Relaxed crystal structures

Mn2VAl (Fm-3m), relaxed in PBEsol:
{"group": "Fm-3m", "cell": {"a": 5.741}, "sites": [["Mn", "8c", 0.25, 0.25, 0.25], ["V", "4a", 0, 0, 0], ["Al", "4b", 0.5, 0.5, 0.5]]}

V5Ge (Cmmm), relaxed in PBEsol:
{"group": "Cmmm", "cell": {"a": 4.118, "b": 12.244, "c": 3.104}, "sites": [["V", "2a", 0, 0, 0], ["V", "4i", 0, 0.3264, 0], ["V", "4j", 0, 0.1614, 0.5], ["Ge", "2c", 0.5, 0, 0.5]]}

V6CrGa (I4/mmm), relaxed in r2SCAN:
{"group": "I4/mmm", "cell": {"a": 5.925, "c": 5.943}, "sites": [["Ga", "2a", 0, 0, 0], ["Cr", "2b", 0, 0, 0.5], ["V", "4c", 0, 0.5, 0], ["V", "8f", 0.25, 0.25, 0.25]]}

V7Ga (Im-3m), relaxed in r2SCAN:
{"group": "Im-3m", "cell": {"a": 6.023}, "sites": [["V", "6b", 0, 0.5, 0.5], ["V", "8c", 0.25, 0.25, 0.25], ["Ga", "2a", 0, 0, 0]]}
